Relaxed structures from a DFT study of MoCl5 adsorbed on AlN(0001), with NH2 on three in four of the top Al atoms and NH3 on the rest

They can include metastable forms and reference structures, such as a clean host or a free molecule. Learned potentials proposed many of the starting structures, and made any amorphous part.

A slab (Al48Cl5H36MoN60, net moment 1 μB), relaxed in r2SCAN+rVV10 with the first 57 atoms held:
150
Lattice="10.7517 0 0 -5.3759 9.3113 0 0 0 33" pbc="T T F"
H 1.787 0.009 5
H -0.886 1.552 5
H 1.786 3.095 5
H 7.163 3.113 5
H 4.49 4.656 5
H 1.787 6.216 5
H 7.163 6.199 5
H -0.885 7.759 5
H 1.787 9.303 5
N 7.169 0.002 6.022
N 4.48 1.552 6.023
N 9.854 1.552 6.022
N 1.793 3.106 6.022
N 7.169 3.103 6.022
N -0.896 4.656 6.023
N 4.478 4.656 6.022
N -3.583 6.209 6.023
N 1.793 6.206 6.022
N -0.897 7.76 6.023
N 4.48 7.759 6.023
N -3.583 9.31 6.023
Al 3.621 0.063 6.587
Al 0.896 1.552 6.617
Al 6.199 1.552 6.587
Al 3.62 3.041 6.587
Al -1.755 3.167 6.587
Al 0.823 4.656 6.587
Al 6.272 4.656 6.617
Al -1.755 6.144 6.587
Al 3.62 6.271 6.587
Al 0.896 7.76 6.617
Al 6.199 7.759 6.587
Al 3.621 9.248 6.587
N 3.584 0 8.482
N 8.96 0 8.482
N 0.896 1.552 8.482
N 6.272 1.552 8.482
N -1.792 3.104 8.482
N 3.584 3.104 8.482
N 0.896 4.656 8.482
N 6.272 4.656 8.482
N -1.792 6.207 8.482
N 3.584 6.207 8.482
N -4.48 7.759 8.482
N 0.896 7.759 8.482
Al 1.792 0 9.07
Al 7.168 0 9.07
Al -0.896 1.552 9.07
Al 4.48 1.552 9.07
Al 1.792 3.104 9.07
Al 7.168 3.104 9.07
Al -0.896 4.656 9.07
Al 4.48 4.656 9.07
Al -3.584 6.207 9.07
Al 1.792 6.207 9.07
Al -0.896 7.759 9.07
Al 4.48 7.759 9.07
N 1.79 0.007 10.946
N 7.163 6.203 10.945
N -0.889 7.756 10.947
N -0.892 1.55 10.952
N 4.48 1.553 10.956
N 1.785 3.103 10.951
N 7.169 3.108 10.953
N -0.895 4.655 10.959
N 4.483 4.651 10.95
N 1.794 6.211 10.95
N 4.479 7.76 10.958
N 1.788 9.31 10.951
Al 8.954 0.004 11.567
Al 0.895 1.554 11.585
Al 6.276 1.554 11.565
Al 3.574 3.105 11.565
Al 8.962 3.098 11.567
Al 0.902 4.661 11.569
Al 6.271 4.655 11.578
Al -1.799 6.211 11.557
Al 3.585 6.199 11.566
Al -4.473 7.762 11.554
Al 0.9 7.758 11.58
Al -1.793 9.305 11.552
N 3.563 3.095 13.447
N -1.808 6.212 13.436
N 3.599 6.193 13.449
N -4.469 7.764 13.43
N -1.789 9.299 13.425
N 8.95 0 13.451
N 0.894 1.553 13.465
N 6.272 1.562 13.451
N -1.783 3.098 13.453
N 0.9 4.675 13.455
N 6.272 4.655 13.456
N 0.902 7.759 13.457
Al 4.472 1.544 13.976
Al -0.899 4.665 13.979
Al 4.489 7.759 13.969
Al 1.802 0.003 14.064
Al 7.158 0.003 14.088
Al 9.858 1.541 14.096
Al 1.77 3.11 14.09
Al 7.177 3.112 14.069
Al 4.485 4.628 14.076
Al 1.813 6.225 14.088
Al 7.155 6.211 14.068
Al -0.892 7.753 14.054
N 1.892 0.111 15.914
N 7.028 0.07 15.931
N 9.883 1.421 15.94
N 4.415 1.462 15.906
N 1.592 3.177 15.931
N 7.28 3.164 15.919
N 4.554 4.425 15.905
N -0.902 4.765 15.914
N 7.058 6.207 15.947
N 1.973 6.354 15.925
N -0.808 7.64 15.906
N 4.593 7.777 15.893
H 5.185 0.871 16.235
H 3.5 1.026 16.167
H -0.804 5.775 16.169
H 5.417 7.223 16.19
H 0.031 8.123 16.224
H 4.709 8.748 16.209
H 1.052 0.559 16.272
H 4.512 2.409 16.282
H -0.121 4.201 16.268
H -1.779 4.414 16.297
H 7.073 5.236 16.256
H 3.734 7.39 16.289
H 7.131 0.957 16.405
H 8.032 2.73 16.434
H 1.816 4.05 16.389
H 3.711 4.175 16.402
H 2.666 5.784 16.391
H -2.881 6.619 16.392
H -1.554 8.055 16.449
H -3.421 8.565 16.45
H 9.076 1.126 16.468
H -0.3 2.062 16.477
H 1.902 2.412 16.516
H 6.455 3.27 16.495
H 5.084 5.053 16.492
H 1.181 6.48 16.539
H 2.033 8.631 16.494
Cl 4.344 6.066 18.84
Cl -2.089 6.815 18.922
Cl 6.898 4.201 19.08
Cl -4.648 8.676 19.104
Mo 6.496 6.435 19.535
Cl 6.444 6.446 21.73

A slab (Al48Cl5H36MoN60, net moment 1 μB), relaxed in r2SCAN+rVV10 with the first 57 atoms held:
150
Lattice="10.7517 0 0 -5.3759 9.3113 0 0 0 33" pbc="T T F"
H 1.787 0.009 5
H -0.886 1.552 5
H 1.786 3.095 5
H 7.163 3.113 5
H 4.49 4.656 5
H 1.787 6.216 5
H 7.163 6.199 5
H -0.885 7.759 5
H 1.787 9.303 5
N 7.169 0.002 6.022
N 4.48 1.552 6.023
N 9.854 1.552 6.022
N 1.793 3.106 6.022
N 7.169 3.103 6.022
N -0.896 4.656 6.023
N 4.478 4.656 6.022
N -3.583 6.209 6.023
N 1.793 6.206 6.022
N -0.897 7.76 6.023
N 4.48 7.759 6.023
N -3.583 9.31 6.023
Al 3.621 0.063 6.587
Al 0.896 1.552 6.617
Al 6.199 1.552 6.587
Al 3.62 3.041 6.587
Al -1.755 3.167 6.587
Al 0.823 4.656 6.587
Al 6.272 4.656 6.617
Al -1.755 6.144 6.587
Al 3.62 6.271 6.587
Al 0.896 7.76 6.617
Al 6.199 7.759 6.587
Al 3.621 9.248 6.587
N 3.584 0 8.482
N 8.96 0 8.482
N 0.896 1.552 8.482
N 6.272 1.552 8.482
N -1.792 3.104 8.482
N 3.584 3.104 8.482
N 0.896 4.656 8.482
N 6.272 4.656 8.482
N -1.792 6.207 8.482
N 3.584 6.207 8.482
N -4.48 7.759 8.482
N 0.896 7.759 8.482
Al 1.792 0 9.07
Al 7.168 0 9.07
Al -0.896 1.552 9.07
Al 4.48 1.552 9.07
Al 1.792 3.104 9.07
Al 7.168 3.104 9.07
Al -0.896 4.656 9.07
Al 4.48 4.656 9.07
Al -3.584 6.207 9.07
Al 1.792 6.207 9.07
Al -0.896 7.759 9.07
Al 4.48 7.759 9.07
N 1.79 0.006 10.944
N 7.162 6.202 10.946
N -0.889 7.757 10.946
N -0.894 1.549 10.952
N 4.481 1.555 10.958
N 1.788 3.104 10.95
N 7.168 3.109 10.951
N -0.894 4.655 10.957
N 4.483 4.651 10.952
N 1.794 6.213 10.952
N 4.478 7.757 10.957
N 1.788 9.309 10.951
Al 8.953 -0.001 11.563
Al 0.897 1.555 11.574
Al 6.279 1.556 11.568
Al 3.576 3.107 11.569
Al 8.959 3.1 11.564
Al 0.903 4.662 11.568
Al 6.269 4.654 11.585
Al -1.798 6.212 11.553
Al 3.585 6.198 11.572
Al -4.474 7.761 11.553
Al 0.898 7.759 11.585
Al -1.792 9.305 11.55
N -1.804 6.214 13.427
N -4.471 7.766 13.429
N -1.794 9.301 13.424
N 3.575 9.303 13.448
N 0.895 1.556 13.451
N 6.278 1.563 13.451
N -1.783 3.1 13.45
N 3.563 3.097 13.455
N 0.902 4.674 13.452
N 6.268 4.653 13.463
N 3.599 6.192 13.457
N 0.898 7.761 13.465
Al 4.476 1.542 13.968
Al -0.897 4.669 13.975
Al 4.49 7.756 13.98
Al 1.796 0.006 14.052
Al 7.159 0.004 14.095
Al 9.856 1.535 14.057
Al 1.766 3.111 14.081
Al 7.178 3.113 14.093
Al 4.484 4.629 14.098
Al 1.81 6.225 14.093
Al 7.161 6.211 14.063
Al -0.898 7.755 14.063
N 1.855 0.09 15.909
N 7.041 0.062 15.938
N 4.463 1.452 15.896
N 9.89 1.453 15.907
N 1.586 3.152 15.934
N 7.318 3.205 15.932
N 4.538 4.438 15.936
N -0.931 4.795 15.899
N 7.033 6.22 15.921
N 1.951 6.353 15.929
N -0.856 7.654 15.919
N 4.593 7.727 15.914
H 5.271 0.882 16.191
H 3.586 0.996 16.203
H -1.823 4.419 16.236
H 7.063 5.253 16.241
H -0.87 5.81 16.152
H 5.42 7.137 16.168
H 1.116 0.666 16.298
H 4.548 2.399 16.277
H -0.17 4.269 16.328
H 3.72 7.342 16.288
H -0.03 8.141 16.262
H 4.743 8.668 16.276
H 7.251 0.917 16.431
H -0.282 2.113 16.413
H 8.042 2.69 16.411
H 1.79 4.045 16.365
H 2.607 5.754 16.412
H -2.967 6.67 16.429
H -1.624 8.085 16.419
H -3.582 8.533 16.426
H 9.179 1.063 16.506
H 2.054 2.44 16.48
H 6.487 3.258 16.506
H 3.713 4.177 16.457
H 5.095 5.054 16.512
H 1.147 6.482 16.528
H 1.974 8.571 16.472
Cl 3.023 2.247 18.899
Cl -1.21 3.243 18.854
Cl 0.378 0.533 19.081
Cl 1.426 4.96 19.163
Mo 0.897 2.737 19.588
Cl 0.862 2.711 21.783

A slab (Al48Cl5H36MoN60, net moment 1 μB), relaxed in r2SCAN+rVV10 with the first 57 atoms held:
150
Lattice="10.7517 0 0 -5.3759 9.3113 0 0 0 33" pbc="T T F"
H 1.787 0.009 5
H -0.886 1.552 5
H 1.786 3.095 5
H 7.163 3.113 5
H 4.49 4.656 5
H 1.787 6.216 5
H 7.163 6.199 5
H -0.885 7.759 5
H 1.787 9.303 5
N 7.169 0.002 6.022
N 4.48 1.552 6.023
N 9.854 1.552 6.022
N 1.793 3.106 6.022
N 7.169 3.103 6.022
N -0.896 4.656 6.023
N 4.478 4.656 6.022
N -3.583 6.209 6.023
N 1.793 6.206 6.022
N -0.897 7.76 6.023
N 4.48 7.759 6.023
N -3.583 9.31 6.023
Al 3.621 0.063 6.587
Al 0.896 1.552 6.617
Al 6.199 1.552 6.587
Al 3.62 3.041 6.587
Al -1.755 3.167 6.587
Al 0.823 4.656 6.587
Al 6.272 4.656 6.617
Al -1.755 6.144 6.587
Al 3.62 6.271 6.587
Al 0.896 7.76 6.617
Al 6.199 7.759 6.587
Al 3.621 9.248 6.587
N 3.584 0 8.482
N 8.96 0 8.482
N 0.896 1.552 8.482
N 6.272 1.552 8.482
N -1.792 3.104 8.482
N 3.584 3.104 8.482
N 0.896 4.656 8.482
N 6.272 4.656 8.482
N -1.792 6.207 8.482
N 3.584 6.207 8.482
N -4.48 7.759 8.482
N 0.896 7.759 8.482
Al 1.792 0 9.07
Al 7.168 0 9.07
Al -0.896 1.552 9.07
Al 4.48 1.552 9.07
Al 1.792 3.104 9.07
Al 7.168 3.104 9.07
Al -0.896 4.656 9.07
Al 4.48 4.656 9.07
Al -3.584 6.207 9.07
Al 1.792 6.207 9.07
Al -0.896 7.759 9.07
Al 4.48 7.759 9.07
N 1.79 0.005 10.941
N 7.163 6.202 10.945
N -0.886 7.758 10.948
N 1.79 9.306 10.948
N -0.893 1.547 10.953
N 4.483 1.555 10.959
N 1.79 3.104 10.951
N 7.162 3.105 10.951
N -0.894 4.654 10.952
N 4.482 4.656 10.951
N 1.791 6.213 10.957
N 4.477 7.761 10.961
Al -1.796 6.209 11.55
Al -1.795 9.306 11.547
Al 8.949 0.002 11.573
Al 6.282 1.544 11.568
Al 0.899 1.553 11.576
Al 3.58 3.11 11.568
Al 8.956 3.1 11.553
Al 0.9 4.658 11.569
Al 6.268 4.656 11.582
Al 3.584 6.202 11.571
Al -4.473 7.762 11.555
Al 0.902 7.763 11.591
N 8.953 3.102 13.427
N -1.799 6.208 13.422
N -4.467 7.766 13.429
N -1.796 9.304 13.417
N 8.941 0.001 13.465
N 6.284 1.534 13.457
N 0.903 1.555 13.453
N 3.578 3.104 13.454
N 0.894 4.664 13.456
N 6.267 4.656 13.46
N 3.591 6.202 13.457
N 0.903 7.768 13.478
Al 4.48 1.542 13.96
Al -0.908 4.655 13.977
Al -0.902 7.756 14.04
Al 4.491 7.762 13.978
Al 1.799 0.008 14.065
Al 7.16 0 14.146
Al -0.891 1.557 14.053
Al 1.783 3.107 14.091
Al 7.168 3.104 14.068
Al 4.483 4.646 14.099
Al 1.8 6.213 14.086
Al 7.166 6.207 14.062
N 1.898 0.102 15.921
N -0.857 1.522 15.901
N 4.48 1.478 15.88
N 7.196 3.144 15.918
N 1.658 3.174 15.934
N 4.518 4.531 15.942
N -0.997 4.671 15.916
N 7.09 6.243 15.92
N 1.907 6.307 15.923
N -0.865 7.682 15.88
N 4.648 7.811 15.897
N 1.865 9.274 16.113
H 3.6 1.016 16.184
H -0.045 2.048 16.225
H -1.882 4.21 16.2
H -0.979 5.654 16.232
H 5.518 7.296 16.157
H 1.97 8.255 16.247
H 4.718 8.794 16.203
H 8.176 0.323 16.317
H 1.124 0.603 16.341
H 5.276 0.954 16.252
H 9.121 1.998 16.348
H 4.538 2.422 16.269
H 6.322 3.551 16.253
H -0.207 4.149 16.303
H 7.048 5.32 16.336
H 0.008 7.997 16.28
H 7.235 2.246 16.385
H 1.782 4.082 16.362
H 3.699 4.205 16.433
H 2.672 5.836 16.385
H -2.855 6.671 16.36
H 3.861 7.399 16.392
H -1.567 8.198 16.396
H -3.478 8.525 16.407
H 2.039 2.466 16.547
H 5.01 5.189 16.531
H 1.115 6.321 16.55
Cl 8.389 1.841 18.711
Cl 0.3 7.548 18.731
Cl 3.488 7.931 18.899
Mo 7.024 0.057 18.992
Cl 5.161 1.449 18.956
Cl 7.052 0.054 21.233

A slab (Al48Cl5H36MoN60, net moment 1 μB), relaxed in r2SCAN+rVV10 with the first 57 atoms held:
150
Lattice="10.7517 0 0 -5.3759 9.3113 0 0 0 33" pbc="T T F"
H 1.787 0.009 5
H -0.886 1.552 5
H 1.786 3.095 5
H 7.163 3.113 5
H 4.49 4.656 5
H 1.787 6.216 5
H 7.163 6.199 5
H -0.885 7.759 5
H 1.787 9.303 5
N 7.169 0.002 6.022
N 4.48 1.552 6.023
N 9.854 1.552 6.022
N 1.793 3.106 6.022
N 7.169 3.103 6.022
N -0.896 4.656 6.023
N 4.478 4.656 6.022
N -3.583 6.209 6.023
N 1.793 6.206 6.022
N -0.897 7.76 6.023
N 4.48 7.759 6.023
N -3.583 9.31 6.023
Al 3.621 0.063 6.587
Al 0.896 1.552 6.617
Al 6.199 1.552 6.587
Al 3.62 3.041 6.587
Al -1.755 3.167 6.587
Al 0.823 4.656 6.587
Al 6.272 4.656 6.617
Al -1.755 6.144 6.587
Al 3.62 6.271 6.587
Al 0.896 7.76 6.617
Al 6.199 7.759 6.587
Al 3.621 9.248 6.587
N 3.584 0 8.482
N 8.96 0 8.482
N 0.896 1.552 8.482
N 6.272 1.552 8.482
N -1.792 3.104 8.482
N 3.584 3.104 8.482
N 0.896 4.656 8.482
N 6.272 4.656 8.482
N -1.792 6.207 8.482
N 3.584 6.207 8.482
N -4.48 7.759 8.482
N 0.896 7.759 8.482
Al 1.792 0 9.07
Al 7.168 0 9.07
Al -0.896 1.552 9.07
Al 4.48 1.552 9.07
Al 1.792 3.104 9.07
Al 7.168 3.104 9.07
Al -0.896 4.656 9.07
Al 4.48 4.656 9.07
Al -3.584 6.207 9.07
Al 1.792 6.207 9.07
Al -0.896 7.759 9.07
Al 4.48 7.759 9.07
N 1.79 0.007 10.946
N 7.163 6.203 10.945
N -0.888 7.758 10.946
N -0.892 1.549 10.951
N 4.479 1.554 10.957
N 1.787 3.103 10.953
N 7.169 3.106 10.952
N -0.893 4.655 10.957
N 4.482 4.652 10.951
N 1.795 6.212 10.951
N 4.477 7.759 10.957
N 1.788 9.309 10.951
Al 8.953 0.004 11.568
Al 0.895 1.553 11.584
Al 6.275 1.552 11.564
Al -1.789 3.098 11.563
Al 3.576 3.107 11.57
Al 0.904 4.662 11.569
Al 6.269 4.654 11.575
Al -1.796 6.212 11.552
Al 3.585 6.2 11.569
Al -4.475 7.763 11.551
Al 0.899 7.758 11.585
Al -1.793 9.305 11.555
N 6.271 1.559 13.448
N -1.781 3.099 13.448
N -1.802 6.213 13.427
N -4.471 7.764 13.425
N -1.791 9.299 13.43
N 8.948 0 13.451
N 0.894 1.552 13.463
N 3.568 3.101 13.457
N 0.902 4.676 13.454
N 6.271 4.651 13.452
N 3.6 6.194 13.456
N 0.9 7.756 13.463
Al 4.471 1.544 13.981
Al -0.898 4.666 13.975
Al 7.162 6.208 14.049
Al 4.49 7.762 13.974
Al 1.797 0.001 14.064
Al 7.155 0.002 14.093
Al 9.857 1.542 14.095
Al 1.767 3.111 14.088
Al 7.182 3.107 14.056
Al 4.49 4.634 14.084
Al 1.813 6.223 14.098
Al -0.895 7.752 14.064
N 1.863 0.091 15.921
N 7.01 0.073 15.93
N 9.861 1.41 15.937
N 4.385 1.453 15.908
N 1.575 3.166 15.923
N 7.215 3.164 15.905
N 4.538 4.469 15.941
N -0.93 4.767 15.909
N 7.056 6.223 15.903
N 1.946 6.357 15.936
N -0.842 7.634 15.922
N 4.571 7.796 15.904
H 5.154 0.865 16.246
H 3.475 1.001 16.16
H -0.832 5.778 16.165
H 5.409 7.272 16.212
H -0.018 8.141 16.244
H 4.653 8.782 16.198
H 1.024 0.555 16.262
H 4.463 2.37 16.344
H -0.164 4.198 16.283
H 3.663 4.163 16.349
H -1.824 4.428 16.263
H 6.889 5.305 16.299
H 3.713 7.392 16.289
H 7.078 0.957 16.416
H 9.007 1.177 16.423
H 6.359 3.389 16.399
H 1.773 4.03 16.407
H -2.91 6.588 16.426
H -1.607 8.063 16.429
H -3.501 8.518 16.416
H -0.349 2.077 16.472
H 1.871 2.399 16.51
H 7.91 2.789 16.532
H 4.872 5.242 16.503
H 2.585 5.776 16.459
H 1.135 6.537 16.512
H 1.999 8.638 16.506
Cl 3.209 3.209 18.913
Cl 7.328 4.737 18.934
Cl 6.061 1.855 18.997
Cl 4.484 6.096 19.122
Mo 5.272 3.958 19.573
Cl 5.283 3.917 21.768

A slab (Al48Cl5H36MoN60, net moment 1 μB), relaxed in r2SCAN+rVV10 with the first 57 atoms held:
150
Lattice="10.7517 0 0 -5.3759 9.3113 0 0 0 33" pbc="T T F"
H 1.787 0.009 5
H -0.886 1.552 5
H 1.786 3.095 5
H 7.163 3.113 5
H 4.49 4.656 5
H 1.787 6.216 5
H 7.163 6.199 5
H -0.885 7.759 5
H 1.787 9.303 5
N 7.169 0.002 6.022
N 4.48 1.552 6.023
N 9.854 1.552 6.022
N 1.793 3.106 6.022
N 7.169 3.103 6.022
N -0.896 4.656 6.023
N 4.478 4.656 6.022
N -3.583 6.209 6.023
N 1.793 6.206 6.022
N -0.897 7.76 6.023
N 4.48 7.759 6.023
N -3.583 9.31 6.023
Al 3.621 0.063 6.587
Al 0.896 1.552 6.617
Al 6.199 1.552 6.587
Al 3.62 3.041 6.587
Al -1.755 3.167 6.587
Al 0.823 4.656 6.587
Al 6.272 4.656 6.617
Al -1.755 6.144 6.587
Al 3.62 6.271 6.587
Al 0.896 7.76 6.617
Al 6.199 7.759 6.587
Al 3.621 9.248 6.587
N 3.584 0 8.482
N 8.96 0 8.482
N 0.896 1.552 8.482
N 6.272 1.552 8.482
N -1.792 3.104 8.482
N 3.584 3.104 8.482
N 0.896 4.656 8.482
N 6.272 4.656 8.482
N -1.792 6.207 8.482
N 3.584 6.207 8.482
N -4.48 7.759 8.482
N 0.896 7.759 8.482
Al 1.792 0 9.07
Al 7.168 0 9.07
Al -0.896 1.552 9.07
Al 4.48 1.552 9.07
Al 1.792 3.104 9.07
Al 7.168 3.104 9.07
Al -0.896 4.656 9.07
Al 4.48 4.656 9.07
Al -3.584 6.207 9.07
Al 1.792 6.207 9.07
Al -0.896 7.759 9.07
Al 4.48 7.759 9.07
N 1.792 0.007 10.947
N -0.893 1.549 10.947
N 1.786 3.104 10.947
N 7.168 3.108 10.948
N 4.484 4.652 10.949
N 4.479 1.553 10.958
N -0.897 4.656 10.959
N 1.795 6.213 10.951
N 7.164 6.204 10.95
N -0.891 7.756 10.955
N 4.481 7.758 10.955
N 1.788 9.308 10.95
Al 8.957 0.002 11.563
Al 0.894 1.556 11.58
Al 6.278 1.556 11.563
Al 3.574 3.11 11.567
Al 8.959 3.095 11.564
Al 0.903 4.661 11.566
Al 6.27 4.652 11.585
Al -1.801 6.207 11.557
Al 3.589 6.2 11.569
Al -4.475 7.764 11.561
Al 0.904 7.758 11.576
Al -1.796 9.309 11.553
N 6.276 1.561 13.443
N -1.786 3.095 13.442
N 3.562 3.101 13.447
N 0.899 4.676 13.445
N -4.47 7.773 13.436
N -1.786 9.299 13.442
N 3.573 9.306 13.441
N 0.894 1.557 13.452
N 6.271 4.651 13.46
N -1.802 6.215 13.452
N 3.598 6.195 13.45
N 0.895 7.759 13.466
Al 4.481 1.557 13.973
Al -0.897 4.654 13.973
Al -0.894 7.757 13.988
Al 4.486 7.76 13.987
Al 1.792 0.014 14.081
Al 7.163 0.012 14.084
Al 9.86 1.538 14.083
Al 1.767 3.11 14.091
Al 7.177 3.109 14.089
Al 4.484 4.634 14.093
Al 1.813 6.215 14.092
Al 7.141 6.212 14.083
N 7.123 0.05 15.916
N 1.865 0.204 15.908
N 9.839 1.353 15.916
N 4.404 1.529 15.889
N 1.559 3.188 15.923
N 7.285 3.196 15.931
N 4.514 4.44 15.93
N -0.949 4.577 15.894
N 6.956 6.205 15.917
N 1.956 6.331 15.918
N 4.559 7.748 15.913
H 3.459 1.173 16.151
H 4.554 2.484 16.236
H -0.159 3.972 16.178
H -1.856 4.152 16.159
H 5.36 7.139 16.185
H 4.719 8.705 16.242
H 0.989 0.543 16.292
H 5.098 0.899 16.286
H 9.001 0.946 16.319
H 7.135 5.288 16.316
H 3.669 7.402 16.28
Cl -0.926 7.726 16.264
H 7.854 2.528 16.429
H 6.431 3.375 16.445
H 1.751 4.055 16.406
H 3.666 4.182 16.413
H -0.873 5.473 16.368
H 2.653 5.768 16.383
H 7.004 0.86 16.502
H -0.491 2.018 16.548
H 1.815 2.403 16.505
H 5.047 5.086 16.497
H -3.243 6.853 16.46
H 1.741 8.516 16.468
H -3.158 8.805 16.532
H 1.194 6.491 16.559
Cl -1.999 5.75 18.847
Cl 5.372 0.438 18.876
Cl 1.106 6.685 19.372
Mo -0.986 7.738 19.398
Cl -3.082 8.767 19.432
N -0.962 7.717 21.27
H -0.191 7.328 21.798
H -1.721 8.089 21.827
